Relaxed surfaces of Ti8O15 (C2/m)

Miller indices refer to the conventional cell with roughly a = 10.1 Å, b = 3.8 Å, c = 27.4 Å, beta = 97.5°. A slab's termination, or an adsorbate's site, needn't be the most stable one. Unless it was free, the lattice is the bulk crystal's, which may come from another functional.

A (11-1) slab (90 O and 48 Ti atoms), relaxed in r2SCAN:
138
Lattice="5.3833 0 0 -0.8004 27.1008 0 0 0 25.2413" pbc="T T F"
O -0.344 23.792 7.38
O 0.964 20.316 7.565
O 2.25 16.714 7.755
O 3.524 13.136 7.937
O 0.68 26.346 7.9
O 4.804 9.544 8.121
O 2.279 22.916 8.115
Ti 1.107 24.476 8.105
O 0.709 5.949 8.3
O 3.54 19.303 8.311
Ti 2.439 20.901 8.421
O 2.22 1.994 8.499
O 4.816 15.713 8.503
Ti 3.716 17.336 8.615
O 0.708 12.126 8.683
O 3.08 25.475 8.705
Ti 2.983 0.123 8.814
Ti -0.391 13.764 8.801
O 1.982 8.533 8.876
O 4.284 21.638 8.938
Ti 3.929 23.45 8.891
Ti 0.885 10.192 8.981
Ti -0.115 19.911 9.018
O 3.247 4.914 9.054
O 0.184 18.047 9.073
O 4.604 1.146 9.248
Ti 2.168 6.624 9.162
Ti 1.157 16.35 9.197
O 1.456 14.458 9.264
Ti 3.516 3.089 9.404
O 2.735 10.866 9.436
Ti 2.43 12.785 9.373
Ti -0.624 26.433 9.452
O 4.013 7.258 9.607
Ti 3.705 9.216 9.558
Ti 5.002 5.629 9.74
O 0.258 24.445 9.738
O -0.07 3.634 9.766
O 1.564 20.673 9.942
Ti 0.908 1.923 9.991
O 2.836 17.097 10.134
O 4.109 13.506 10.316
O 2.004 0.058 10.384
O 0 9.925 10.496
O 1.278 6.328 10.675
O 3.493 23.523 10.82
O 2.631 2.806 10.914
O -0.55 19.9 11.046
O 0.723 16.332 11.229
O 2 12.739 11.41
O 4.318 26.126 11.378
O 3.278 9.15 11.589
Ti -0.212 24.209 11.668
O 4.561 5.541 11.77
O 0.723 22.541 11.825
Ti 1.039 20.57 11.911
O 0.541 1.713 11.964
Ti 2.328 17.006 12.105
O 2.04 18.946 12.059
O 3.319 15.356 12.233
Ti 3.606 13.435 12.287
O 1.499 25.056 12.317
Ti 0.679 26.927 12.276
O 4.595 11.769 12.416
O 2.834 21.3 12.439
Ti 2.462 23.12 12.399
Ti 4.884 9.866 12.465
Ti 0.781 6.3 12.642
O 0.488 8.18 12.59
Ti 3.813 19.575 12.6
O 4.106 17.695 12.651
Ti 2.132 2.755 12.842
O 1.76 4.574 12.802
O -0.001 14.106 12.826
Ti -0.291 16.009 12.776
O 3.095 0.819 12.925
O 1.275 10.519 13.008
Ti 0.987 12.44 12.955
Ti 3.115 26.049 12.966
Ti 2.265 8.869 13.136
O 2.554 6.929 13.182
Ti 3.555 5.305 13.33
O 4.053 24.162 13.277
O 3.871 3.334 13.416
O 0.033 20.334 13.471
Ti 4.806 1.666 13.573
O 1.316 16.725 13.653
O 2.593 13.135 13.831
O -0.525 26.849 13.864
O 3.871 9.543 14.012
O 5.143 5.975 14.195
O 1.963 23.069 14.328
O 1.101 2.352 14.421
O 3.316 19.547 14.566
O 4.593 15.95 14.745
O 0.485 12.369 14.926
O 2.589 25.817 14.857
O 1.758 8.778 15.108
O 3.03 5.202 15.299
Ti 3.686 23.952 15.25
O 4.335 1.43 15.503
Ti -0.408 20.246 15.501
O 4.664 22.241 15.475
O 0.581 18.617 15.635
Ti 0.889 16.659 15.683
O 1.859 15.009 15.805
Ti 1.078 22.786 15.838
Ti 4.417 26.542 15.789
Ti 2.164 13.09 15.868
Ti 3.436 9.525 16.045
O 3.138 11.417 15.977
O -0.01 24.728 15.993
Ti 2.426 19.251 16.08
Ti 4.709 5.964 16.223
O 4.41 7.827 16.168
O 1.347 20.961 16.188
O 0.31 4.237 16.303
Ti 3.709 15.683 16.26
Ti 0.665 2.425 16.35
Ti 4.985 12.111 16.44
O 2.612 17.342 16.366
Ti 1.611 25.752 16.427
O 1.513 0.4 16.537
Ti 0.878 8.539 16.626
O 3.886 13.749 16.559
O -0.222 10.162 16.738
O 2.374 23.881 16.743
Ti 2.154 4.974 16.82
O 1.054 6.572 16.931
O 3.885 19.926 16.941
Ti 3.487 1.399 17.137
O 2.315 2.959 17.127
O -0.21 16.331 17.12
O 1.069 12.739 17.304
O 3.114 26.63 17.341
O 2.344 9.16 17.486
O 3.63 5.559 17.677
O 4.938 2.083 17.861

A (001) slab (30 O and 16 Ti atoms, net moment 1.4 μB), relaxed in r2SCAN with the first 31 atoms held:
46
Lattice="3.8027 0 0 -1.9014 5.0363 0 0 0 40.5096" pbc="T T F"
Ti 0 4.746 11.631
O 0 0.054 11.766
O 1.901 1.519 12.399
Ti 0 1.864 12.534
O 0 3.702 13.263
O 0 1.526 14.451
Ti 0 3.367 15.156
O 1.901 3.707 15.315
O 1.901 0.137 15.949
Ti 0 0.483 16.058
O 0 2.32 16.814
O 0 0.139 18.005
Ti 0 1.985 18.68
O 1.901 2.322 18.866
O 0 3.784 19.515
Ti 1.901 4.132 19.583
O 0 0.934 20.375
O 1.901 3.766 21.579
Ti 0 0.547 22.19
O 1.901 0.907 22.413
Ti 1.901 2.767 23.189
O 0 2.318 23.326
O 1.901 4.583 24.132
O 1.901 1.796 25.083
Ti 0 1.257 25.185
Ti 1.901 3.779 25.979
O 0 3.241 26.081
O 0 0.453 27.032
O 1.901 2.719 27.838
Ti 0 2.269 27.975
O 0 4.13 28.751
O 0 4.468 7.389
O 0 1.538 8.008
Ti 1.901 1.042 8.198
O 1.901 2.975 8.816
Ti 0 3.316 8.855
O 1.901 0.163 9.747
O 0 2.957 10.881
Ti 1.901 4.555 28.853
O 0 1.272 29.594
O 1.901 4.022 30.729
Ti 0 0.829 31.688
O 1.901 1.177 31.66
Ti 1.901 3.105 32.26
O 0 2.622 32.472
O 1.901 4.714 33.111

A (10-2) slab (90 O and 48 Ti atoms, net moment 5.1 μB), relaxed in r2SCAN:
138
Lattice="3.8027 0 0 0 31.738 0 0 0 28.393" pbc="T T F"
O 0 18.89 7.091
Ti 0 20.683 7.552
O 1.901 21.234 7.595
O 0 15.564 7.832
Ti 0 17.413 8.169
O 0 12.189 8.529
O 1.901 17.515 8.535
O 0 26.084 8.65
O 1.901 0.405 8.81
Ti 0 14.049 8.865
O 0 2.657 9.022
O 0 30.437 9.041
O 0 8.807 9.149
O 0 21.932 9.109
Ti 1.901 26.113 9.065
O 1.901 28.181 9.124
Ti 0 0.817 9.215
Ti 1.901 30.081 9.155
O 1.901 14.101 9.258
Ti 1.901 22.152 9.425
Ti 0 10.659 9.532
O 1.901 24.084 9.514
O 0 5.442 9.668
O 1.901 10.687 9.93
O 0 18.149 9.957
Ti 0 7.269 10.122
O 1.901 20.208 10.241
Ti 1.901 18.309 10.325
Ti 0 3.812 10.38
O 1.901 7.262 10.502
O 0 14.528 10.73
O 1.901 3.655 10.949
O 1.901 26.234 10.948
O 0 0.862 11.063
Ti 1.901 14.629 11.129
Ti 1.901 28.103 11.104
O 1.901 30.29 11.131
O 1.901 16.514 11.154
Ti 0 30.624 11.264
O 0 10.94 11.44
O 1.901 22.423 11.368
O 0 28.476 11.38
Ti 1.901 24.29 11.485
Ti 1.901 11.024 11.846
O 0 24.423 11.876
O 1.901 12.893 11.957
O 0 7.307 12.056
O 1.901 18.721 12.246
Ti 1.901 20.613 12.164
Ti 1.901 7.397 12.448
O 0 20.75 12.541
O 0 3.192 12.585
O 1.901 9.25 12.604
Ti 1.901 3.553 12.895
Ti 0 0.96 12.969
O 1.901 5.444 13.049
O 1.901 15.025 13.115
Ti 1.901 16.928 13.065
O 1.901 28.525 13.102
O 1.901 1.421 13.273
O 0 17.044 13.408
O 1.901 24.755 13.426
O 0 30.757 13.363
Ti 0 28.609 13.464
O 1.901 11.341 13.848
Ti 0 24.795 13.808
Ti 1.901 13.277 13.921
O 0 26.784 13.979
O 1.901 21.049 14.101
O 0 13.337 14.292
O 1.901 7.602 14.414
Ti 0 21.108 14.471
O 0 23.044 14.545
Ti 1.901 9.591 14.585
Ti 1.901 5.776 14.929
O 1.901 3.629 15.03
O 0 9.63 14.967
O 1.901 17.341 14.985
O 0 1.226 15.12
O 0 5.86 15.291
Ti 0 17.457 15.328
O 0 19.361 15.278
O 0 28.941 15.344
Ti 1.901 1.687 15.424
Ti 0 30.832 15.498
O 0 25.135 15.789
O 1.901 31.193 15.808
O 1.901 13.635 15.852
Ti 0 26.988 15.945
O 0 15.665 16.147
Ti 0 13.773 16.229
O 1.901 27.078 16.337
O 0 21.493 16.436
O 1.901 9.962 16.517
Ti 0 23.361 16.547
Ti 0 10.095 16.908
O 1.901 5.909 17.013
O 0 11.963 17.025
O 1.901 23.446 16.953
Ti 1.901 3.761 17.129
O 0 17.871 17.239
O 1.901 1.785 17.33
O 0 4.095 17.262
Ti 0 6.282 17.289
Ti 0 19.756 17.264
O 0 8.151 17.445
O 0 30.73 17.444
O 1.901 19.857 17.663
O 0 27.123 17.891
Ti 1.901 30.573 18.013
Ti 0 16.077 18.068
O 0 14.178 18.152
Ti 1.901 27.116 18.271
O 1.901 16.236 18.436
O 0 23.698 18.463
O 1.901 28.944 18.725
O 0 10.301 18.879
Ti 1.901 23.727 18.861
Ti 0 12.233 18.968
O 0 20.285 19.135
Ti 1.901 1.831 19.178
Ti 0 4.304 19.238
O 1.901 25.578 19.244
O 0 6.205 19.269
Ti 0 8.272 19.328
O 1.901 12.454 19.283
O 1.901 3.949 19.352
O 1.901 31.728 19.371
Ti 1.901 20.337 19.528
O 0 2.242 19.583
O 1.901 8.301 19.743
O 0 16.87 19.858
O 1.901 22.196 19.864
Ti 1.901 16.972 20.224
O 1.901 18.821 20.56
O 0 13.151 20.798
Ti 1.901 13.702 20.841
O 1.901 15.496 21.302

A (102) slab (90 O and 48 Ti atoms, net moment 4.9 μB), relaxed in r2SCAN:
138
Lattice="3.8027 0 0 0 35.8658 0 0 0 27.3008" pbc="T T F"
O 0 20.892 7.598
O 1.901 15.696 7.652
O 0 10.64 7.976
O 1.901 5.549 8.367
Ti 0 19.232 8.404
O 0 13.706 8.484
O 1.901 18.863 8.478
Ti 1.901 14.151 8.659
O 1.901 8.638 8.824
O 0 0.492 8.873
Ti 0 9.117 8.991
Ti 1.901 16.892 8.995
O 0 17.257 8.984
O 0 3.542 9.237
Ti 0 11.901 9.29
O 1.901 12.266 9.265
Ti 0 21.652 9.264
Ti 1.901 4.044 9.401
O 1.901 31.314 9.381
O 0 7.213 9.605
Ti 1.901 6.841 9.663
O 1.901 21.707 9.708
O 1.901 34.358 9.753
O 0 26.251 9.894
Ti 0 34.865 9.918
O 1.901 2.163 10.116
O 1.901 15.27 10.114
Ti 0 1.796 10.16
O 0 29.312 10.264
O 0 10.22 10.412
O 0 19.907 10.357
Ti 1.901 29.828 10.424
Ti 1.901 19.667 10.537
O 0 32.977 10.631
Ti 1.901 32.621 10.675
O 1.901 5.137 10.804
O 1.901 24.307 10.861
Ti 0 24.81 10.945
O 1.901 27.928 11.131
O 1.901 17.803 11.15
O 0 22.699 11.225
Ti 0 27.594 11.202
O 0 0.088 11.316
O 0 12.602 11.311
O 1.901 7.484 11.647
Ti 1.901 22.469 11.647
O 1.901 30.905 11.827
Ti 1.901 16 11.957
O 0 2.435 12.153
Ti 0 10.873 12.295
O 0 15.767 12.31
O 0 25.881 12.347
O 1.901 10.572 12.407
O 1.901 20.629 12.397
Ti 1.901 5.816 12.71
Ti 0 13.73 12.749
O 1.901 14.14 12.724
O 1.901 33.255 12.664
O 0 5.464 12.787
O 0 9.066 12.993
Ti 1.901 18.744 12.969
Ti 1.901 8.679 13.066
Ti 0 0.787 13.225
O 0 28.215 13.168
O 1.901 0.419 13.298
O 0 18.484 13.406
O 1.901 4.023 13.493
O 1.901 23.118 13.489
Ti 0 3.646 13.564
Ti 1.901 31.62 13.736
O 0 12.147 13.812
O 0 31.242 13.808
O 1.901 16.781 13.894
O 0 34.846 14.003
O 1.901 7.05 14.133
Ti 1.901 34.478 14.076
Ti 0 26.587 14.235
Ti 0 16.521 14.332
O 1.901 26.199 14.307
O 1.901 29.802 14.514
O 0 2.011 14.637
O 0 21.125 14.577
Ti 1.901 21.535 14.551
Ti 0 29.45 14.591
O 0 14.636 14.904
O 0 24.694 14.894
O 1.901 9.385 14.954
O 1.901 19.498 14.991
Ti 1.901 24.393 15.006
O 1.901 32.83 15.148
Ti 0 19.265 15.344
O 0 4.361 15.474
Ti 0 12.796 15.654
O 0 27.781 15.653
O 1.901 22.663 15.99
O 1.901 35.177 15.985
Ti 1.901 7.671 16.099
O 1.901 12.566 16.075
O 0 7.337 16.17
O 0 17.462 16.151
Ti 1.901 10.456 16.355
O 0 10.959 16.44
O 0 30.128 16.496
Ti 0 2.644 16.626
O 1.901 2.288 16.67
Ti 0 15.599 16.764
Ti 0 5.437 16.877
O 1.901 15.358 16.944
O 1.901 25.045 16.889
O 1.901 5.953 17.037
Ti 1.901 33.469 17.141
O 0 19.995 17.187
O 0 33.102 17.185
Ti 1.901 0.4 17.382
O 1.901 9.015 17.407
O 0 0.907 17.548
O 0 13.558 17.593
Ti 0 28.425 17.638
O 1.901 28.052 17.696
O 0 3.951 17.92
Ti 0 31.221 17.9
Ti 1.901 13.614 18.037
O 0 23 18.036
Ti 1.901 23.364 18.011
O 1.901 31.723 18.064
O 1.901 18.008 18.317
Ti 0 18.373 18.305
Ti 1.901 26.148 18.31
O 1.901 34.773 18.427
O 0 26.627 18.476
Ti 0 21.114 18.642
O 0 16.402 18.823
O 1.901 21.559 18.817
Ti 1.901 16.033 18.897
O 0 29.716 18.934
O 1.901 24.625 19.325
O 0 19.569 19.648
O 1.901 14.373 19.703

A (001) slab (30 O and 16 Ti atoms, net moment 1.1 μB), relaxed in r2SCAN with the first 32 atoms held:
46
Lattice="3.8027 0 0 -1.9014 5.0363 0 0 0 40.5117" pbc="T T F"
Ti 0 3.367 11.604
O 1.901 3.707 11.763
O 1.901 0.137 12.397
Ti 0 0.483 12.506
O 0 2.32 13.263
O 0 0.139 14.453
Ti 0 1.985 15.128
O 1.901 2.322 15.314
O 0 3.784 15.963
Ti 1.901 4.132 16.031
O 0 0.934 16.823
O 1.901 3.766 18.028
Ti 0 0.547 18.639
O 1.901 0.907 18.862
Ti 1.901 2.767 19.637
O 0 2.318 19.774
O 1.901 4.583 20.581
O 1.901 1.796 21.531
Ti 0 1.257 21.633
Ti 1.901 3.779 22.428
O 0 3.241 22.53
O 0 0.453 23.48
O 1.901 2.719 24.286
Ti 0 2.269 24.424
O 0 4.13 25.199
Ti 1.901 4.49 25.422
O 0 1.271 26.033
O 1.901 4.103 27.237
Ti 0 0.905 28.03
O 1.901 1.253 28.098
O 0 2.714 28.746
Ti 1.901 3.051 28.933
O 0 3.094 7.37
O 0 0.162 7.993
Ti 0 4.705 8.179
O 1.901 1.603 8.795
Ti 0 1.942 8.834
O 0 3.824 9.73
O 0 1.576 10.867
O 1.901 4.852 29.644
O 1.901 2.594 30.793
Ti 1.901 4.476 31.697
O 0 4.812 31.725
Ti 1.901 1.709 32.35
O 0 1.219 32.529
O 1.901 3.324 33.155

A (103) slab (120 O and 64 Ti atoms, net moment 5.4 μB), relaxed in r2SCAN with the first 84 atoms held:
184
Lattice="3.8027 0 0 0 43.1673 0 0 0 28.9439" pbc="T T F"
O 0 14.959 11.623
Ti 0 38.077 11.649
O 1.901 37.697 11.714
Ti 0 30.716 11.77
O 0 6.914 11.994
O 1.901 20.024 12.144
O 0 36.151 12.122
Ti 1.901 43.132 12.112
O 0 28.709 12.17
O 0 42.767 12.201
Ti 1.901 35.837 12.287
Ti 0 26.716 12.418
O 1.901 11.986 12.48
Ti 0 5.023 12.575
O 1.901 41.227 12.623
O 1.901 4.67 12.686
O 1.901 26.36 12.835
O 1.901 33.907 12.818
Ti 0 40.889 12.755
Ti 1.901 10.08 13.039
O 0 17.061 12.975
O 0 24.608 12.959
O 0 3.131 13.108
Ti 1.901 2.778 13.219
O 0 9.742 13.171
O 0 38.982 13.314
Ti 1.901 24.252 13.376
Ti 0 15.132 13.507
O 1.901 8.202 13.593
O 1.901 22.259 13.624
Ti 0 7.836 13.682
O 1.901 14.818 13.672
O 0 30.944 13.65
O 1.901 0.888 13.799
Ti 1.901 20.252 14.024
Ti 1.901 12.892 14.145
O 0 13.271 14.08
O 1.901 36.01 14.171
O 0 5.959 14.283
Ti 0 29.144 14.31
O 0 19.987 14.412
O 1.901 28.724 14.361
O 0 27.052 14.532
Ti 0 17.895 14.634
O 1.901 18.315 14.583
O 0 41.08 14.661
O 1.901 11.029 14.773
Ti 1.901 34.147 14.799
Ti 1.901 26.787 14.92
O 0 33.768 14.864
O 1.901 2.984 15.145
O 0 16.095 15.294
O 1.901 24.78 15.32
O 1.901 32.221 15.272
Ti 0 39.203 15.262
Ti 0 31.907 15.437
O 1.901 38.837 15.351
O 0 8.056 15.63
Ti 1.901 22.787 15.568
Ti 1.901 1.094 15.725
O 0 0.74 15.836
O 0 37.297 15.773
Ti 1.901 36.959 15.905
O 0 22.431 15.985
O 0 29.977 15.968
O 1.901 13.132 16.126
O 1.901 20.679 16.109
Ti 0 6.15 16.189
O 1.901 5.812 16.321
O 1.901 42.369 16.258
Ti 0 42.015 16.369
Ti 0 20.322 16.526
O 1.901 35.053 16.464
O 0 4.272 16.743
Ti 1.901 11.202 16.657
Ti 1.901 3.907 16.832
O 0 10.888 16.822
O 0 18.329 16.774
O 1.901 27.014 16.8
O 0 40.125 16.949
O 1.901 9.342 17.23
Ti 0 16.322 17.174
Ti 0 8.962 17.295
O 0 32.08 17.321
O 0 38.47 7.402
O 1.901 0.507 7.9
O 1.901 36.294 7.939
Ti 0 36.849 8.125
O 0 34.651 8.268
O 0 5.656 8.385
O 0 41.503 8.366
Ti 1.901 42.007 8.595
Ti 1.901 34.446 8.686
O 1.901 3.485 8.83
O 1.901 10.762 8.856
Ti 0 39.604 8.948
O 1.901 39.965 8.868
Ti 0 3.97 9.059
O 1.901 32.519 9.114
O 0 8.589 9.29
O 0 15.837 9.333
Ti 1.901 1.583 9.432
O 0 1.962 9.391
Ti 1.901 9.069 9.517
O 0 30.206 9.629
Ti 1.901 30.648 9.609
O 0 37.653 9.712
O 1.901 13.68 9.794
O 1.901 20.894 9.812
O 1.901 28.45 9.819
Ti 0 6.702 9.921
O 1.901 7.075 9.906
Ti 0 14.146 10.005
O 1.901 42.8 10.19
O 0 18.748 10.29
Ti 0 28.141 10.253
Ti 1.901 11.787 10.403
O 0 12.16 10.393
Ti 1.901 19.177 10.501
O 0 26.192 10.497
O 1.901 34.864 10.468
O 0 4.759 10.664
Ti 0 16.855 10.875
O 1.901 17.221 10.89
Ti 0 24.319 11.026
O 0 39.867 10.959
O 1.901 9.846 11.131
O 1.901 23.929 11.094
Ti 1.901 33.044 11.143
O 0 32.597 11.219
Ti 1.901 21.858 11.341
O 0 22.297 11.321
O 1.901 1.799 11.472
O 1.901 30.971 11.597
O 1.901 16.067 17.347
O 1.901 2.073 17.472
O 0 24.741 17.623
Ti 1.901 25.181 17.603
O 0 14.442 17.725
Ti 1.901 13.994 17.801
O 1.901 37.193 17.812
Ti 0 22.72 17.918
O 1.901 23.11 17.85
O 0 7.172 17.984
O 1.901 29.818 18.054
Ti 0 30.184 18.069
O 0 42.28 18.28
O 0 20.847 18.447
Ti 1.901 27.862 18.443
O 1.901 12.175 18.476
Ti 1.901 35.252 18.541
O 0 34.879 18.551
Ti 0 18.897 18.691
O 0 28.29 18.654
O 1.901 4.239 18.754
Ti 0 32.893 18.939
O 1.901 39.963 19.038
Ti 0 40.337 19.023
O 1.901 18.588 19.125
O 1.901 26.145 19.132
O 1.901 33.359 19.149
O 0 9.386 19.232
Ti 1.901 16.391 19.335
O 0 16.833 19.315
Ti 1.901 37.97 19.427
Ti 1.901 2.289 19.512
O 0 1.91 19.553
O 0 31.202 19.611
O 0 38.45 19.654
O 1.901 14.52 19.83
Ti 0 43.069 19.885
Ti 0 7.434 19.996
O 1.901 0.387 20.114
O 1.901 7.074 20.076
O 1.901 36.277 20.088
Ti 1.901 5.032 20.349
Ti 1.901 12.592 20.258
O 0 5.536 20.577
O 0 41.383 20.559
O 0 12.388 20.676
Ti 0 10.19 20.819
O 1.901 3.364 21.044
O 1.901 10.745 21.005
O 0 8.568 21.542

A (11-3) slab (120 O and 64 Ti atoms, net moment 2 μB), relaxed in r2SCAN:
184
Lattice="5.3833 0 0 1.8859 28.6059 0 0 0 30.0039" pbc="T T F"
O 4.687 8.685 7.429
O 4.775 27.143 7.629
O 1.986 7.72 7.955
O 3.386 12.307 8.122
O 2.16 26.551 8.18
Ti 0.802 9.118 8.34
Ti 6.237 27.817 8.355
O 6.027 11.13 8.534
O 4.13 1.089 8.652
Ti 3.496 8.252 8.794
O 2.099 15.745 8.85
O 2.68 9.787 9.144
Ti 4.895 12.635 9.066
Ti 3.614 27.034 9.098
O 4.72 14.6 9.26
O 1.21 0.193 9.357
Ti 2.304 11.651 9.46
O 6.206 19.19 9.574
Ti 0.156 1.831 9.77
O 5.373 8.555 9.818
O 1.325 13.204 9.8
Ti 3.596 16.103 9.799
O 4.911 3.665 9.981
O 3.429 18.059 9.998
O 5.592 27.515 10.038
Ti 1.023 15.063 10.186
Ti 2.95 0.908 10.349
O 4.932 22.664 10.275
O 1.877 2.612 10.523
O 4.049 12.015 10.497
O 5.424 16.656 10.519
Ti 2.308 19.562 10.527
O 3.322 7.356 10.583
O 2.149 21.527 10.716
O 3.522 26.123 10.771
Ti 5.13 18.494 10.911
Ti 0.887 4.353 11.172
O 2.746 15.48 11.227
O 4.149 20.127 11.218
Ti 6.406 23.011 11.234
O 0.574 6.195 11.274
O 4.808 1.247 11.362
Ti 3.619 3.099 11.432
O 1.946 10.999 11.412
O 6.196 24.988 11.474
Ti 4.982 7.926 11.607
Ti 3.856 21.936 11.618
O 2.678 4.849 11.655
Ti 5.227 26.613 11.755
O 2.894 23.633 11.897
O 1.452 18.964 11.962
Ti 2.341 6.718 12.062
O 4.595 9.738 12.106
O 6.027 14.472 12.136
O 4.368 28.544 12.086
O 1.309 8.37 12.349
Ti 2.518 25.379 12.322
Ti 3.587 11.406 12.364
O 5.371 3.692 12.549
O 5.553 22.396 12.659
O 6.933 27.311 12.685
Ti 0.95 10.275 12.848
O 3.283 13.261 12.83
O 4.724 17.962 12.867
O 3.956 7.18 13.033
Ti 4.229 0.541 13.074
O 5.346 11.9 13.117
Ti 2.272 14.892 13.1
O 3.258 2.415 13.326
O 4.106 26.207 13.331
Ti 5.018 13.763 13.584
O 1.973 16.763 13.562
O 3.416 21.432 13.579
Ti 3.146 28.119 13.582
O 2.619 10.713 13.801
Ti 6.343 18.375 13.834
O 4.035 15.407 13.856
O 0.452 1.316 14.034
O 1.876 6.165 13.983
O 2.062 24.934 14.176
Ti 3.709 17.244 14.323
O 6.035 20.249 14.315
Ti 4.883 3.219 14.399
O 1.304 14.219 14.54
Ti 5.01 21.837 14.538
O 3.066 0.084 14.639
O 2.724 18.91 14.604
O 4.507 4.999 14.745
O 5.936 9.709 14.724
Ti 2.147 1.974 14.878
Ti 3.529 6.712 14.929
O 4.7 23.8 14.877
O 1.226 3.63 15.127
Ti 2.397 20.719 15.075
Ti 3.779 25.456 15.126
O 5.373 17.721 15.28
O 6.803 22.431 15.259
O 3.202 8.52 15.4
O 2.86 27.347 15.365
Ti 0.917 5.594 15.466
O 4.622 13.212 15.464
Ti 6.426 24.212 15.605
O 5.274 7.181 15.689
Ti 2.217 10.187 15.681
O 3.864 2.497 15.828
O 4.05 21.265 16.02
O 5.474 26.115 15.97
O 1.891 12.024 16.148
Ti 4.967 9.056 16.17
O 3.307 16.718 16.203
O 2.51 5.999 16.425
O 3.953 10.668 16.442
Ti 0.908 13.668 16.419
Ti 4.666 27.917 16.422
O 1.82 1.223 16.673
O 2.669 25.016 16.678
Ti 3.654 12.538 16.904
O 5.963 15.531 16.887
Ti 7.08 26.89 16.93
O 1.97 20.251 16.971
O 1.202 9.469 17.137
O 2.643 14.169 17.174
Ti 4.976 17.156 17.155
O 4.377 0.12 17.319
O 0.373 5.035 17.345
O 5.939 23.739 17.455
Ti 2.339 16.025 17.64
Ti 3.408 2.052 17.682
O 4.617 19.061 17.655
O 5.282 12.959 17.867
O 1.331 17.692 17.898
Ti 3.585 20.712 17.942
O 3.444 27.493 17.918
O 4.474 8.466 18.042
O 3.032 3.798 18.107
Ti 0.7 0.818 18.249
O 3.248 22.582 18.349
Ti 2.07 5.494 18.386
Ti 6.328 19.505 18.396
O 5.113 2.443 18.53
O 3.981 16.432 18.592
Ti 2.307 24.332 18.572
O 6.501 26.184 18.642
O 5.352 21.236 18.73
Ti 4.903 4.42 18.77
O 1.777 7.303 18.786
O 3.18 11.951 18.777
Ti 5.039 23.078 18.832
Ti 0.796 8.936 19.093
O 2.405 1.307 19.233
O 3.777 5.903 19.288
O 2.604 20.075 19.42
Ti 3.618 7.868 19.477
O 5.885 10.775 19.485
O 1.878 15.416 19.507
O 4.049 24.819 19.481
O 0.994 4.767 19.729
Ti 2.976 26.523 19.654
Ti 4.903 12.368 19.818
O 2.497 9.372 20.006
O 6.398 23.765 20.023
O 2.219 28.522 19.966
Ti 2.33 11.328 20.205
O 4.601 14.227 20.204
O 5.936 18.876 20.186
Ti 5.77 25.6 20.233
O 5.104 8.241 20.429
Ti 3.622 15.779 20.543
O 4.716 27.238 20.647
O 1.206 12.83 20.744
Ti 2.312 0.397 20.906
Ti 1.031 14.795 20.938
O 3.246 17.643 20.86
O 3.827 11.686 21.154
Ti 2.43 19.179 21.21
O 1.796 26.342 21.352
O 5.283 16.301 21.47
Ti 6.958 28.219 21.649
Ti 5.124 18.313 21.664
O 3.766 0.88 21.824
O 2.54 15.123 21.882
O 3.94 19.711 22.049
O 1.151 0.288 22.375
O 1.239 18.746 22.575
